Relaxed surfaces of Sc5Rh4Si10 (P4/mbm)

Miller indices refer to the conventional cell with roughly a = 12.4 Å, c = 4.1 Å. A slab's termination, or an adsorbate's site, needn't be the most stable one. Unless it was free, the lattice is the bulk crystal's, which may come from another functional.

A (221) slab (24 Rh, 30 Sc and 60 Si atoms), relaxed in RPBE with the first 46 atoms held:
114
Lattice="14.9037 0 0 4.4809 14.2142 0 0 0 23.5489" pbc="T T F"
Si 5.691 2.532 10.107
Si 4.056 4.689 10.066
Sc 2.271 7.13 10.07
Si 15.383 9.566 10.066
Si 13.818 11.774 10.107
Si 15.786 4.628 10.446
Si 14.372 6.557 10.446
Sc 12.733 3.872 10.535
Si 11.11 1.241 10.665
Sc 2.971 2.179 10.665
Si 9.736 3.116 10.665
Sc 12.663 9.286 10.665
Sc 8.113 0.485 10.795
Si 10.955 12.014 10.883
Si 9.54 13.943 10.883
Si 15.154 1.825 11.223
Si 11.508 6.798 11.223
Si 9.943 9.005 11.263
Sc 8.152 11.442 11.259
Si 6.367 13.883 11.263
Si 8.334 6.51 11.478
Si 5.899 9.79 11.455
Si 18.407 13.099 11.478
Rh 2.76 4.932 12.017
Rh 15.226 8.257 12.017
Rh 13.071 1.123 12.066
Rh 10.212 5.022 12.066
Sc 7.483 3.839 12.163
Sc 5.281 6.842 12.163
Sc 17.805 10.087 12.163
Sc 15.603 13.089 12.163
Rh 5.534 1.592 12.259
Rh 7.86 8.672 12.308
Rh 12.874 11.907 12.259
Rh 5.422 11.996 12.308
Si 4.679 3.83 12.847
Si 14.752 10.418 12.847
Si 2.284 7.139 12.871
Si 3.451 0.889 13.103
Si 1.816 3.046 13.062
Sc 14.935 5.487 13.066
Si 13.143 7.923 13.062
Si 11.578 10.131 13.103
Si 13.546 2.985 13.442
Si 12.131 4.915 13.442
Sc 10.492 2.23 13.531
Si 3.059 6.056 7.593
Si 16.388 8.203 7.593
Si 13.234 2.835 7.844
Si 11.894 4.662 7.844
Sc 5.204 3.883 7.854
Sc 14.963 5.508 7.892
Sc 14.96 10.903 7.854
Si 7.054 1.274 8.087
Si 13.028 13.452 8.087
Si 4.479 1.269 8.225
Sc 10.422 2.178 8.177
Si 2.396 3.815 8.208
Si 14.051 8.245 8.208
Si 12.249 10.997 8.225
Sc 10.29 13.01 8.239
Si 8.001 11.331 8.6
Si 1.153 0.472 8.939
Si 10.489 8.065 8.939
Rh 15.326 2.779 9.026
Rh 5.007 6.572 9.039
Rh 12.47 6.675 9.026
Rh 17.465 9.906 9.039
Sc 13.319 0.497 9.165
Rh 7.781 3.222 9.229
Sc 9.69 5.446 9.165
Rh 15.105 13.559 9.229
Rh 10.159 10.375 9.267
Rh 7.738 13.676 9.267
Sc 7.566 8.511 9.457
Si 4.674 8.891 9.54
Sc 5.18 11.764 9.457
Si 6.953 5.493 9.732
Si 17.022 12.087 9.732
Sc 10.226 12.963 13.506
Sc 0.668 0.571 13.569
Sc 10.438 7.572 13.569
Si 7.498 1.467 13.691
Si 13.346 13.818 13.691
Si 8.69 10.362 13.917
Si 7.284 12.28 13.917
Sc 5.819 9.731 14.191
Si 12.71 0.793 14.496
Si 9.789 4.776 14.496
Si 6.042 4.859 14.526
Si 7.731 7.66 14.528
Si 16.143 11.409 14.526
Si 4.419 12.177 14.528
Si 3.484 8.019 14.721
Rh 7.888 3.461 14.888
Sc 2.968 5.14 14.883
Sc 15.487 8.392 14.883
Rh 15.364 13.59 14.888
Rh 15.386 3.309 15.04
Rh 12.993 6.572 15.04
Sc 5.231 2.235 15.103
Rh 5.572 7.024 15.109
Rh 18.067 10.309 15.109
Sc 13.396 11.424 15.103
Rh 3.136 0.005 15.228
Rh 10.64 10.096 15.228
Si 2.556 2.289 15.474
Si 12.644 8.856 15.474
Si 15.066 5.583 15.759
Sc 12.699 3.848 15.935
Si 14.4 1.382 16.096
Si 10.859 6.211 16.096
Si 9.478 8.168 16.115
Si 5.428 13.69 16.115

A (221) slab (24 Rh, 30 Sc and 60 Si atoms), relaxed in RPBE with the first 56 atoms held:
114
Lattice="14.9037 0 0 4.4809 14.2142 0 0 0 23.5489" pbc="T T F"
Si 3.059 6.056 6.343
Si 16.388 8.203 6.343
Si 13.234 2.835 6.594
Sc 5.204 3.883 6.604
Si 11.894 4.662 6.594
Sc 14.963 5.508 6.642
Sc 14.96 10.903 6.604
Si 7.054 1.274 6.837
Si 13.028 13.452 6.837
Sc 10.422 2.178 6.927
Si 4.479 1.269 6.975
Si 2.396 3.815 6.958
Si 14.051 8.245 6.958
Si 12.249 10.997 6.975
Sc 10.29 13.01 6.989
Si 8.001 11.331 7.35
Si 1.153 0.472 7.689
Si 10.489 8.065 7.689
Rh 15.326 2.779 7.776
Rh 5.007 6.572 7.789
Rh 12.47 6.675 7.776
Rh 17.465 9.906 7.789
Sc 13.319 0.497 7.915
Sc 9.69 5.446 7.915
Rh 7.781 3.222 7.979
Rh 10.159 10.375 8.017
Rh 15.105 13.559 7.979
Rh 7.738 13.676 8.017
Sc 7.566 8.511 8.207
Sc 5.18 11.764 8.207
Si 4.674 8.891 8.29
Si 6.953 5.493 8.482
Si 17.022 12.087 8.482
Si 4.056 4.689 8.816
Sc 2.271 7.13 8.82
Si 15.383 9.566 8.816
Si 5.691 2.532 8.857
Si 13.818 11.774 8.857
Si 15.786 4.628 9.196
Si 14.372 6.557 9.196
Sc 12.733 3.872 9.285
Si 11.11 1.241 9.415
Sc 2.971 2.179 9.415
Si 9.736 3.116 9.415
Sc 12.663 9.286 9.415
Sc 8.113 0.485 9.545
Si 10.955 12.014 9.633
Si 9.54 13.943 9.633
Si 15.154 1.825 9.973
Si 11.508 6.798 9.973
Si 9.943 9.005 10.013
Sc 8.152 11.442 10.009
Si 6.367 13.883 10.013
Si 8.334 6.51 10.228
Si 5.899 9.79 10.205
Si 18.407 13.099 10.228
Rh 2.776 4.937 10.744
Rh 15.236 8.27 10.744
Rh 13.074 1.112 10.81
Rh 10.203 5.028 10.81
Rh 5.546 1.6 11.012
Sc 7.531 3.87 10.956
Sc 5.323 6.826 10.985
Sc 17.802 10.132 10.985
Rh 12.886 11.915 11.012
Sc 15.647 13.126 10.956
Rh 7.857 8.641 11.155
Rh 5.392 12.003 11.155
Si 4.712 3.848 11.595
Si 2.369 7.201 11.595
Si 14.779 10.444 11.595
Sc 14.974 5.516 11.749
Si 3.48 0.87 11.905
Si 1.894 3.065 11.876
Si 13.185 7.992 11.876
Si 11.568 10.164 11.905
Sc 10.431 2.185 12.051
Si 13.588 3.012 12.127
Si 12.169 4.947 12.127
Sc 10.239 12.972 12.243
Sc 0.686 0.587 12.321
Sc 10.459 7.585 12.321
Si 7.506 1.473 12.432
Si 13.354 13.823 12.432
Si 8.731 10.383 12.663
Si 7.317 12.312 12.663
Sc 5.829 9.738 12.961
Si 12.662 0.866 13.219
Si 9.844 4.709 13.219
Si 6.049 4.845 13.319
Si 7.74 7.625 13.342
Si 16.132 11.42 13.319
Si 4.388 12.196 13.342
Sc 2.985 5.15 13.63
Si 3.466 8.006 13.556
Sc 15.501 8.406 13.63
Rh 7.907 3.449 13.653
Rh 15.359 13.611 13.653
Rh 15.384 3.319 13.786
Rh 13.002 6.567 13.786
Sc 5.227 2.239 13.854
Rh 5.568 7.016 13.881
Rh 18.058 10.308 13.881
Sc 13.399 11.42 13.854
Rh 3.115 0.008 14.031
Rh 10.637 10.076 14.031
Si 2.557 2.304 14.269
Si 12.659 8.853 14.269
Si 15.054 5.575 14.471
Sc 12.646 3.809 14.613
Si 14.364 1.408 14.832
Si 10.873 6.169 14.832
Si 9.508 8.121 14.894
Si 5.393 13.733 14.894

A (221) slab (24 Rh, 30 Sc and 60 Si atoms), relaxed in RPBE with the first 58 atoms held:
114
Lattice="14.9037 0 0 4.4809 14.2142 0 0 0 23.5489" pbc="T T F"
Si 14.4 1.382 6.203
Si 10.859 6.211 6.203
Si 9.478 8.168 6.183
Si 5.428 13.69 6.183
Sc 12.699 3.848 6.364
Si 15.066 5.583 6.54
Si 2.556 2.289 6.824
Si 12.644 8.856 6.824
Rh 3.136 0.005 7.071
Rh 10.64 10.096 7.071
Sc 5.231 2.235 7.196
Rh 5.572 7.024 7.19
Rh 18.067 10.309 7.19
Sc 13.396 11.424 7.196
Rh 15.386 3.309 7.258
Rh 12.993 6.572 7.258
Rh 7.888 3.461 7.411
Sc 2.968 5.14 7.416
Sc 15.487 8.392 7.416
Rh 15.364 13.59 7.411
Si 3.484 8.019 7.578
Si 12.71 0.793 7.803
Si 9.789 4.776 7.803
Si 6.042 4.859 7.773
Si 7.731 7.66 7.771
Si 16.143 11.409 7.773
Si 4.419 12.177 7.771
Sc 5.819 9.731 8.108
Si 8.69 10.362 8.382
Si 7.284 12.28 8.382
Si 7.498 1.467 8.608
Si 13.346 13.818 8.608
Sc 0.668 0.571 8.73
Sc 10.438 7.572 8.73
Sc 10.492 2.23 8.768
Sc 10.226 12.963 8.793
Si 13.546 2.985 8.857
Si 12.131 4.915 8.857
Si 3.451 0.889 9.196
Si 1.816 3.046 9.236
Sc 14.935 5.487 9.233
Si 13.143 7.923 9.236
Si 11.578 10.131 9.196
Si 2.284 7.139 9.428
Si 4.679 3.83 9.451
Si 14.752 10.418 9.451
Rh 5.534 1.592 10.039
Rh 7.86 8.672 9.99
Rh 12.874 11.907 10.039
Rh 5.422 11.996 9.99
Sc 7.483 3.839 10.136
Sc 5.281 6.842 10.136
Sc 17.805 10.087 10.136
Sc 15.603 13.089 10.136
Rh 13.071 1.123 10.233
Rh 10.212 5.022 10.233
Rh 2.76 4.932 10.282
Rh 15.226 8.257 10.282
Si 8.327 6.484 10.835
Si 18.38 13.099 10.835
Si 5.79 9.71 10.853
Sc 8.132 11.428 10.999
Si 9.928 9.051 11.061
Si 6.406 13.854 11.061
Si 15.137 1.681 11.214
Si 11.365 6.824 11.214
Sc 8.142 0.506 11.393
Si 10.976 12.032 11.494
Si 9.564 13.958 11.494
Si 11.116 1.23 11.596
Si 9.726 3.124 11.596
Sc 12.73 3.87 11.629
Sc 2.989 2.191 11.696
Sc 12.681 9.299 11.696
Si 15.764 4.6 11.807
Si 14.338 6.545 11.807
Si 5.747 2.486 12.193
Si 4.064 4.771 12.217
Sc 2.313 7.16 12.2
Si 15.464 9.548 12.217
Si 13.791 11.841 12.193
Si 6.952 5.484 12.57
Si 17.013 12.088 12.57
Sc 7.569 8.504 12.839
Sc 5.175 11.77 12.839
Si 4.706 8.915 12.878
Rh 7.805 3.226 13.07
Rh 10.161 10.38 13.062
Rh 15.116 13.581 13.07
Rh 7.743 13.677 13.062
Sc 13.306 0.48 13.17
Sc 9.67 5.439 13.17
Rh 15.339 2.795 13.3
Rh 5.035 6.593 13.293
Rh 12.489 6.682 13.3
Rh 17.494 9.927 13.293
Si 1.139 0.454 13.391
Si 10.468 8.057 13.391
Si 8.02 11.345 13.687
Si 4.497 1.267 14.093
Sc 10.418 2.175 14.095
Si 2.403 3.852 14.087
Si 14.088 8.241 14.087
Si 12.253 11.015 14.093
Sc 10.3 13.017 14.119
Si 7.073 1.278 14.197
Si 13.038 13.469 14.197
Si 13.232 2.841 14.426
Sc 5.206 3.885 14.417
Si 11.899 4.659 14.426
Sc 14.957 5.503 14.377
Sc 14.963 10.904 14.417
Si 3.066 6.081 14.701
Si 16.414 8.204 14.701

A (221) slab with H added as an adsorbate (1 H, 24 Rh, 30 Sc and 60 Si atoms), relaxed in RPBE with the first 56 atoms held:
115
Lattice="14.9037 0 0 4.4809 14.2142 0 0 0 23.5489" pbc="T T F"
Si 3.059 6.056 6.343
Si 16.388 8.203 6.343
Si 13.234 2.835 6.594
Sc 5.204 3.883 6.604
Si 11.894 4.662 6.594
Sc 14.963 5.508 6.642
Sc 14.96 10.903 6.604
Si 7.054 1.274 6.837
Si 13.028 13.452 6.837
Sc 10.422 2.178 6.927
Si 4.479 1.269 6.975
Si 2.396 3.815 6.958
Si 14.051 8.245 6.958
Si 12.249 10.997 6.975
Sc 10.29 13.01 6.989
Si 8.001 11.331 7.35
Si 1.153 0.472 7.689
Si 10.489 8.065 7.689
Rh 15.326 2.779 7.776
Rh 5.007 6.572 7.789
Rh 12.47 6.675 7.776
Rh 17.465 9.906 7.789
Sc 13.319 0.497 7.915
Sc 9.69 5.446 7.915
Rh 7.781 3.222 7.979
Rh 10.159 10.375 8.017
Rh 15.105 13.559 7.979
Rh 7.738 13.676 8.017
Sc 7.566 8.511 8.207
Sc 5.18 11.764 8.207
Si 4.674 8.891 8.29
Si 6.953 5.493 8.482
Si 17.022 12.087 8.482
Si 4.056 4.689 8.816
Sc 2.271 7.13 8.82
Si 15.383 9.566 8.816
Si 5.691 2.532 8.857
Si 13.818 11.774 8.857
Si 15.786 4.628 9.196
Si 14.372 6.557 9.196
Sc 12.733 3.872 9.285
Si 11.11 1.241 9.415
Sc 2.971 2.179 9.415
Si 9.736 3.116 9.415
Sc 12.663 9.286 9.415
Sc 8.113 0.485 9.545
Si 10.955 12.014 9.633
Si 9.54 13.943 9.633
Si 15.154 1.825 9.973
Si 11.508 6.798 9.973
Si 9.943 9.005 10.013
Sc 8.152 11.442 10.009
Si 6.367 13.883 10.013
Si 8.334 6.51 10.228
Si 5.899 9.79 10.205
Si 18.407 13.099 10.228
Rh 2.777 4.934 10.743
Rh 15.234 8.27 10.744
Rh 13.075 1.114 10.805
Rh 10.208 5.026 10.812
Sc 7.525 3.875 10.95
Rh 5.543 1.592 11.01
Sc 5.321 6.807 10.996
Sc 17.797 10.139 11.009
Rh 12.879 11.919 11.017
Sc 15.65 13.125 10.96
Rh 7.857 8.637 11.146
Rh 5.395 12.001 11.138
Si 4.701 3.826 11.612
Si 2.374 7.201 11.599
Si 14.782 10.447 11.594
Sc 14.97 5.532 11.747
Si 1.828 3.07 11.819
Si 3.451 0.934 11.878
Si 13.184 7.991 11.872
Si 11.587 10.156 11.91
Sc 10.443 2.181 12.055
Si 13.607 3.006 12.124
Si 12.177 4.938 12.126
Sc 0.711 0.566 12.315
Sc 10.46 7.584 12.322
Si 7.536 1.485 12.384
Sc 10.203 13.037 12.354
Si 13.363 13.822 12.436
Si 8.68 10.351 12.715
Si 7.261 12.252 12.719
Sc 5.809 9.704 12.965
Si 12.689 0.865 13.224
Si 9.863 4.701 13.229
Si 6.042 4.819 13.328
Si 7.74 7.626 13.341
Si 16.137 11.418 13.325
Si 4.463 12.179 13.372
Rh 7.913 3.449 13.635
Sc 2.98 5.147 13.628
Si 3.454 7.985 13.593
Sc 15.504 8.407 13.631
Rh 15.375 13.62 13.649
Rh 15.412 3.307 13.777
Rh 13.011 6.562 13.782
Rh 18.071 10.303 13.848
Sc 5.288 2.127 13.872
Rh 5.571 6.997 13.876
Sc 13.41 11.419 13.856
Rh 10.637 10.064 14.021
Rh 7.725 14.201 13.999
Si 2.588 2.28 14.214
H 9.542 14.163 14.223
Si 12.667 8.852 14.258
Si 15.07 5.567 14.466
Sc 12.672 3.807 14.613
Si 14.42 1.389 14.823
Si 10.888 6.171 14.834
Si 9.505 8.115 14.897
Si 5.534 13.743 14.866

A (221) slab with H added as an adsorbate (1 H, 24 Rh, 30 Sc and 60 Si atoms), relaxed in RPBE with the first 58 atoms held:
115
Lattice="14.9037 0 0 4.4809 14.2142 0 0 0 23.5489" pbc="T T F"
Si 14.4 1.382 6.203
Si 10.859 6.211 6.203
Si 9.478 8.168 6.183
Si 5.428 13.69 6.183
Sc 12.699 3.848 6.364
Si 15.066 5.583 6.54
Si 2.556 2.289 6.824
Si 12.644 8.856 6.824
Rh 3.136 0.005 7.071
Rh 10.64 10.096 7.071
Sc 5.231 2.235 7.196
Rh 5.572 7.024 7.19
Rh 18.067 10.309 7.19
Sc 13.396 11.424 7.196
Rh 15.386 3.309 7.258
Rh 12.993 6.572 7.258
Rh 7.888 3.461 7.411
Sc 2.968 5.14 7.416
Sc 15.487 8.392 7.416
Rh 15.364 13.59 7.411
Si 3.484 8.019 7.578
Si 12.71 0.793 7.803
Si 9.789 4.776 7.803
Si 6.042 4.859 7.773
Si 7.731 7.66 7.771
Si 16.143 11.409 7.773
Si 4.419 12.177 7.771
Sc 5.819 9.731 8.108
Si 8.69 10.362 8.382
Si 7.284 12.28 8.382
Si 7.498 1.467 8.608
Si 13.346 13.818 8.608
Sc 0.668 0.571 8.73
Sc 10.438 7.572 8.73
Sc 10.492 2.23 8.768
Sc 10.226 12.963 8.793
Si 13.546 2.985 8.857
Si 12.131 4.915 8.857
Si 3.451 0.889 9.196
Si 1.816 3.046 9.236
Sc 14.935 5.487 9.233
Si 13.143 7.923 9.236
Si 11.578 10.131 9.196
Si 2.284 7.139 9.428
Si 4.679 3.83 9.451
Si 14.752 10.418 9.451
Rh 5.534 1.592 10.039
Rh 7.86 8.672 9.99
Rh 12.874 11.907 10.039
Rh 5.422 11.996 9.99
Sc 7.483 3.839 10.136
Sc 5.281 6.842 10.136
Sc 17.805 10.087 10.136
Sc 15.603 13.089 10.136
Rh 13.071 1.123 10.233
Rh 10.212 5.022 10.233
Rh 2.76 4.932 10.282
Rh 15.226 8.257 10.282
Si 18.377 13.098 10.835
Si 8.367 6.499 10.856
Si 5.793 9.713 10.852
Si 9.928 9.063 11.048
Sc 8.128 11.434 11
Si 6.399 13.86 11.058
Si 15.138 1.704 11.2
Si 11.373 6.818 11.209
Sc 8.157 0.519 11.383
Si 10.952 12.015 11.467
Si 9.587 13.972 11.51
Si 11.123 1.224 11.61
Si 9.713 3.103 11.563
Sc 12.706 3.86 11.641
Sc 3.006 2.193 11.701
Sc 12.683 9.302 11.7
Si 15.763 4.598 11.802
Si 14.339 6.548 11.803
Si 5.778 2.538 12.178
Si 4.086 4.779 12.206
Sc 2.311 7.161 12.201
Si 15.466 9.561 12.208
Si 13.788 11.842 12.194
Si 6.942 5.492 12.542
Si 17.014 12.098 12.583
Sc 7.562 8.515 12.847
Sc 5.182 11.771 12.841
Si 4.694 8.912 12.864
Rh 10.154 10.371 13.056
Rh 15.11 13.577 13.076
Rh 7.747 13.681 13.054
Sc 13.311 0.493 13.167
Rh 7.83 3.238 13.181
Sc 9.682 5.415 13.199
Rh 15.355 2.795 13.297
Rh 5.037 6.6 13.297
Rh 12.491 6.695 13.297
Rh 17.491 9.933 13.291
Si 1.145 0.455 13.386
Si 10.464 8.053 13.379
Si 8.002 11.336 13.685
Si 7.034 1.199 14.106
Si 4.518 1.257 14.072
Sc 10.455 2.24 14.095
Si 2.41 3.867 14.082
Si 14.1 8.243 14.081
Si 12.252 11.006 14.093
Sc 10.287 12.988 14.114
Si 13.041 13.46 14.217
H 8.896 3.788 14.442
Sc 5.193 3.899 14.432
Si 11.959 4.677 14.415
Sc 14.961 5.507 14.373
Sc 14.964 10.9 14.417
Si 13.261 2.837 14.452
Si 3.075 6.092 14.704
Si 16.423 8.208 14.703

A (221) slab with H added as an adsorbate (1 H, 24 Rh, 30 Sc and 60 Si atoms), relaxed in RPBE with the first 58 atoms held:
115
Lattice="14.9037 0 0 4.4809 14.2142 0 0 0 23.5489" pbc="T T F"
Si 14.4 1.382 6.203
Si 10.859 6.211 6.203
Si 9.478 8.168 6.183
Si 5.428 13.69 6.183
Sc 12.699 3.848 6.364
Si 15.066 5.583 6.54
Si 2.556 2.289 6.824
Si 12.644 8.856 6.824
Rh 3.136 0.005 7.071
Rh 10.64 10.096 7.071
Sc 5.231 2.235 7.196
Rh 5.572 7.024 7.19
Rh 18.067 10.309 7.19
Sc 13.396 11.424 7.196
Rh 15.386 3.309 7.258
Rh 12.993 6.572 7.258
Rh 7.888 3.461 7.411
Sc 2.968 5.14 7.416
Sc 15.487 8.392 7.416
Rh 15.364 13.59 7.411
Si 3.484 8.019 7.578
Si 12.71 0.793 7.803
Si 9.789 4.776 7.803
Si 6.042 4.859 7.773
Si 7.731 7.66 7.771
Si 16.143 11.409 7.773
Si 4.419 12.177 7.771
Sc 5.819 9.731 8.108
Si 8.69 10.362 8.382
Si 7.284 12.28 8.382
Si 7.498 1.467 8.608
Si 13.346 13.818 8.608
Sc 0.668 0.571 8.73
Sc 10.438 7.572 8.73
Sc 10.492 2.23 8.768
Sc 10.226 12.963 8.793
Si 13.546 2.985 8.857
Si 12.131 4.915 8.857
Si 3.451 0.889 9.196
Si 1.816 3.046 9.236
Sc 14.935 5.487 9.233
Si 13.143 7.923 9.236
Si 11.578 10.131 9.196
Si 2.284 7.139 9.428
Si 4.679 3.83 9.451
Si 14.752 10.418 9.451
Rh 5.534 1.592 10.039
Rh 7.86 8.672 9.99
Rh 12.874 11.907 10.039
Rh 5.422 11.996 9.99
Sc 7.483 3.839 10.136
Sc 5.281 6.842 10.136
Sc 17.805 10.087 10.136
Sc 15.603 13.089 10.136
Rh 13.071 1.123 10.233
Rh 10.212 5.022 10.233
Rh 2.76 4.932 10.282
Rh 15.226 8.257 10.282
Si 8.328 6.476 10.825
Si 5.794 9.713 10.84
Si 18.373 13.102 10.825
Si 9.932 9.059 11.054
Sc 8.122 11.42 11.088
Si 6.415 13.856 11.054
Si 15.138 1.697 11.205
Si 11.381 6.821 11.205
Sc 8.142 0.506 11.397
Si 10.975 12.037 11.488
Si 9.569 13.955 11.488
Si 11.117 1.232 11.595
Si 9.729 3.125 11.595
Sc 12.725 3.867 11.628
Sc 2.995 2.191 11.699
Sc 12.682 9.305 11.699
Si 15.76 4.595 11.804
Si 14.332 6.542 11.804
Si 5.756 2.476 12.193
Si 4.047 4.773 12.228
Sc 2.298 7.149 12.197
Si 15.461 9.531 12.228
Si 13.785 11.852 12.193
Si 6.959 5.481 12.571
Si 17.012 12.097 12.571
Sc 7.566 8.468 12.814
Si 4.667 8.886 12.801
Sc 5.14 11.777 12.814
Rh 7.808 3.226 13.064
Rh 10.183 10.38 13.059
Rh 15.116 13.584 13.064
Rh 7.749 13.698 13.059
Sc 13.31 0.488 13.163
Sc 9.679 5.441 13.163
Rh 15.343 2.792 13.302
Rh 5.043 6.592 13.284
Rh 12.487 6.687 13.302
Rh 17.496 9.935 13.284
Si 1.148 0.451 13.39
Si 10.468 8.066 13.39
Si 7.989 11.322 13.767
Si 4.497 1.262 14.094
Sc 10.422 2.178 14.094
Si 2.406 3.843 14.098
Si 14.081 8.246 14.098
Si 12.248 11.017 14.094
Sc 10.306 13.021 14.091
Si 7.074 1.283 14.209
Si 13.043 13.468 14.209
Si 13.235 2.844 14.427
Sc 5.215 3.88 14.413
Si 11.903 4.661 14.427
Sc 14.958 5.504 14.375
Sc 14.961 10.914 14.413
Si 3.074 6.076 14.688
Si 16.411 8.212 14.688
H 7.31 10.824 15.046
